Relaxed crystal structures

K4BaU3O12 (Im-3m), relaxed in r2SCAN+rVV10:
{"group": "Im-3m", "cell": {"a": 8.793}, "sites": [["K", "8c", 0.25, 0.25, 0.25], ["Ba", "2a", 0, 0, 0], ["U", "6b", 0, 0.5, 0.5], ["O", "12d", 0.25, 0, 0.5], ["O", "12e", 0.2835, 0, 0]]}

K4SrU3O12 (Im-3m), relaxed in r2SCAN+rVV10:
{"group": "Im-3m", "cell": {"a": 8.671}, "sites": [["K", "8c", 0.25, 0.25, 0.25], ["Sr", "2a", 0, 0, 0], ["U", "6b", 0, 0.5, 0.5], ["O", "12d", 0.25, 0, 0.5], ["O", "12e", 0.2778, 0, 0]]}

K4BaU3O12 (R-3), relaxed in r2SCAN+rVV10:
{"group": "R-3", "cell": {"a": 12.353, "c": 7.584}, "sites": [["Ba", "3a", 0, 0, 0], ["K", "3b", 0, 0, 0.5], ["K", "9d", 0.5, 0, 0.5], ["U", "9e", 0.5, 0, 0], ["O", "18f", 0.0155, 0.2567, 0.5309], ["O", "18f", 0.8112, 0.8802, 0.1923]]}

Rb4BaU3O12 (R-3m), relaxed in r2SCAN+rVV10:
{"group": "R-3m", "cell": {"a": 12.267, "c": 8.015}, "sites": [["Rb", "3a", 0, 0, 0], ["Rb", "9d", 0.5, 0, 0.5], ["Ba", "3b", 0, 0, 0.5], ["U", "9e", 0.5, 0, 0], ["O", "18g", 0.252, 0, 0.5], ["O", "18h", 0.0889, 0.9111, 0.2206]]}

Rb4BaU3O12 (Fmm2), no spin, relaxed in r2SCAN+rVV10:
{"group": "Fmm2", "cell": {"a": 18.538, "b": 6.079, "c": 13.585}, "sites": [["U", "4a", 0, 0, 0], ["U", "8d", 0.167, 0, 0.5166], ["Ba", "4a", 0, 0, 0.6571], ["Rb", "8d", 0.1588, 0, 0.1747], ["Rb", "8d", 0.1664, 0, 0.8617], ["O", "16e", 0.0827, 0.2519, 0.0116], ["O", "8b", 0.25, 0.25, 0.0312], ["O", "4a", 0, 0, 0.1425], ["O", "4a", 0, 0, 0.8578], ["O", "8d", 0.151, 0, 0.6584], ["O", "8d", 0.1805, 0, 0.3773]]}

Cs4RaU3O12 (Fmm2), relaxed in r2SCAN+rVV10:
{"group": "Fmm2", "cell": {"a": 18.606, "b": 6.148, "c": 14.42}, "sites": [["U", "4a", 0, 0, 0], ["U", "8d", 0.1665, 0, 0.511], ["Ra", "4a", 0, 0, 0.6519], ["Cs", "8d", 0.1638, 0, 0.1731], ["Cs", "8d", 0.1651, 0, 0.853], ["O", "16e", 0.082, 0.2532, 0.0115], ["O", "8b", 0.25, 0.25, 0.0192], ["O", "4a", 0, 0, 0.1346], ["O", "4a", 0, 0, 0.8667], ["O", "8d", 0.1559, 0, 0.6451], ["O", "8d", 0.1743, 0, 0.3796]]}

Cs4RaU3O12 (Cm), no spin, relaxed in r2SCAN+rVV10:
{"group": "Cm", "cell": {"a": 15.026, "b": 4.372, "c": 13.075, "beta": 107.07}, "sites": [["U", "2a", 0.0238, 0, 0.1739], ["U", "2a", 0.0335, 0, 0.8484], ["U", "2a", 0.0419, 0, 0.5165], ["Ra", "2a", 0.1808, 0.5, 0.062], ["Cs", "2a", 0.1932, 0.5, 0.3943], ["Cs", "2a", 0.2047, 0.5, 0.7487], ["Cs", "2a", 0.8774, 0.5, 0.2999], ["Cs", "2a", 0.8805, 0.5, 0.627], ["O", "2a", 0.0304, 0, 0.0136], ["O", "2a", 0.0372, 0, 0.344], ["O", "2a", 0.0472, 0, 0.6858], ["O", "2a", 0.0344, 0.5, 0.176], ["O", "2a", 0.0439, 0.5, 0.8564], ["O", "2a", 0.0415, 0.5, 0.5146], ["O", "2a", 0.1618, 0, 0.2064], ["O", "2a", 0.1679, 0, 0.9147], ["O", "2a", 0.8897, 0, 0.1429], ["O", "2a", 0.9036, 0, 0.7883], ["O", "2a", 0.1746, 0, 0.5561], ["O", "2a", 0.9086, 0, 0.4738]]}

Rb4RaU3O12 (Cm), no spin, relaxed in r2SCAN+rVV10:
{"group": "Cm", "cell": {"a": 14.257, "b": 4.343, "c": 12.991, "beta": 106.27}, "sites": [["U", "2a", 0.0238, 0, 0.1739], ["U", "2a", 0.0238, 0, 0.842], ["U", "2a", 0.0377, 0, 0.5123], ["Ra", "2a", 0.1836, 0.5, 0.0541], ["Rb", "2a", 0.1879, 0.5, 0.3901], ["Rb", "2a", 0.1903, 0.5, 0.7351], ["Rb", "2a", 0.8792, 0.5, 0.302], ["Rb", "2a", 0.8801, 0.5, 0.6259], ["O", "2a", 0.0243, 0, 0.011], ["O", "2a", 0.0384, 0, 0.343], ["O", "2a", 0.0407, 0, 0.6799], ["O", "2a", 0.034, 0.5, 0.177], ["O", "2a", 0.0339, 0.5, 0.8465], ["O", "2a", 0.0373, 0.5, 0.5108], ["O", "2a", 0.1687, 0, 0.2034], ["O", "2a", 0.1648, 0, 0.9031], ["O", "2a", 0.8829, 0, 0.1503], ["O", "2a", 0.8876, 0, 0.779], ["O", "2a", 0.1777, 0, 0.5523], ["O", "2a", 0.8968, 0, 0.4682]]}

Rb4RaPu3O12 (Cm), relaxed in r2SCAN+rVV10:
{"group": "Cm", "cell": {"a": 13.989, "b": 4.337, "c": 12.971, "beta": 105.93}, "sites": [["Pu", "2a", 0.0238, 0, 0.1739], ["Pu", "2a", 0.0229, 0, 0.8412], ["Pu", "2a", 0.0331, 0, 0.5106], ["Ra", "2a", 0.1765, 0.5, 0.0506], ["Rb", "2a", 0.1818, 0.5, 0.3872], ["Rb", "2a", 0.1836, 0.5, 0.7284], ["Rb", "2a", 0.8804, 0.5, 0.3017], ["Rb", "2a", 0.88, 0.5, 0.6286], ["O", "2a", 0.0282, 0, 0.0119], ["O", "2a", 0.0341, 0, 0.3419], ["O", "2a", 0.0358, 0, 0.6776], ["O", "2a", 0.0338, 0.5, 0.176], ["O", "2a", 0.0322, 0.5, 0.8458], ["O", "2a", 0.0329, 0.5, 0.5095], ["O", "2a", 0.1676, 0, 0.204], ["O", "2a", 0.1625, 0, 0.8964], ["O", "2a", 0.8839, 0, 0.1491], ["O", "2a", 0.8873, 0, 0.7835], ["O", "2a", 0.1723, 0, 0.5474], ["O", "2a", 0.8934, 0, 0.4721]]}

Cs4RaU3O12 (Fmm2), relaxed in r2SCAN:
{"group": "Fmm2", "cell": {"a": 18.685, "b": 6.18, "c": 14.608}, "sites": [["U", "4a", 0, 0, 0], ["U", "8d", 0.1668, 0, 0.5106], ["Ra", "4a", 0, 0, 0.6469], ["Cs", "8d", 0.1637, 0, 0.1721], ["Cs", "8d", 0.1644, 0, 0.853], ["O", "16e", 0.082, 0.2537, 0.0113], ["O", "8b", 0.25, 0.25, 0.0189], ["O", "4a", 0, 0, 0.1325], ["O", "4a", 0, 0, 0.8691], ["O", "8d", 0.156, 0, 0.6431], ["O", "8d", 0.1746, 0, 0.381]]}

Rb4RaU3O12 (Fmm2), no spin, relaxed in r2SCAN+rVV10:
{"group": "Fmm2", "cell": {"a": 18.535, "b": 6.092, "c": 13.719}, "sites": [["U", "4a", 0, 0, 0], ["U", "8d", 0.167, 0, 0.5117], ["Ra", "4a", 0, 0, 0.6595], ["Rb", "8d", 0.1621, 0, 0.1695], ["Rb", "8d", 0.1666, 0, 0.8586], ["O", "16e", 0.0833, 0.2504, 0.0101], ["O", "8b", 0.25, 0.25, 0.0228], ["O", "4a", 0, 0, 0.1412], ["O", "4a", 0, 0, 0.8598], ["O", "8d", 0.1558, 0, 0.6531], ["O", "8d", 0.1782, 0, 0.3732]]}

Rb4RaU3O12 (Amm2), no spin, relaxed in r2SCAN+rVV10:
{"group": "Amm2", "cell": {"a": 4.336, "b": 4.329, "c": 39.5}, "sites": [["Rb", "2a", 0, 0, 0], ["Rb", "2a", 0, 0, 0.243], ["Rb", "2b", 0.5, 0, 0.5673], ["Rb", "2b", 0.5, 0, 0.6753], ["Ra", "2a", 0, 0, 0.8813], ["U", "2a", 0, 0, 0.1203], ["U", "2b", 0.5, 0, 0.4454], ["U", "2b", 0.5, 0, 0.7953], ["O", "2a", 0, 0, 0.0711], ["O", "2a", 0, 0, 0.169], ["O", "2a", 0, 0, 0.443], ["O", "2a", 0, 0, 0.6201], ["O", "2a", 0, 0, 0.7978], ["O", "2b", 0.5, 0, 0.1201], ["O", "2b", 0.5, 0, 0.2933], ["O", "2b", 0.5, 0, 0.397], ["O", "2b", 0.5, 0, 0.4941], ["O", "2b", 0.5, 0, 0.7462], ["O", "2b", 0.5, 0, 0.8447], ["O", "2b", 0.5, 0, 0.944]]}

Cs4RaNp3O12 (Amm2), relaxed in r2SCAN+rVV10:
{"group": "Amm2", "cell": {"a": 4.339, "b": 4.326, "c": 41.124}, "sites": [["Cs", "2a", 0, 0, 0.9971], ["Cs", "2a", 0, 0, 0.2437], ["Cs", "2b", 0.5, 0, 0.5638], ["Cs", "2b", 0.5, 0, 0.6766], ["Ra", "2a", 0, 0, 0.88], ["Np", "2a", 0, 0, 0.119], ["Np", "2b", 0.5, 0, 0.4398], ["Np", "2b", 0.5, 0, 0.7984], ["O", "2a", 0, 0, 0.0725], ["O", "2a", 0, 0, 0.1651], ["O", "2a", 0, 0, 0.4377], ["O", "2a", 0, 0, 0.6188], ["O", "2a", 0, 0, 0.8004], ["O", "2b", 0.5, 0, 0.1188], ["O", "2b", 0.5, 0, 0.2967], ["O", "2b", 0.5, 0, 0.3941], ["O", "2b", 0.5, 0, 0.4859], ["O", "2b", 0.5, 0, 0.7518], ["O", "2b", 0.5, 0, 0.845], ["O", "2b", 0.5, 0, 0.9385]]}
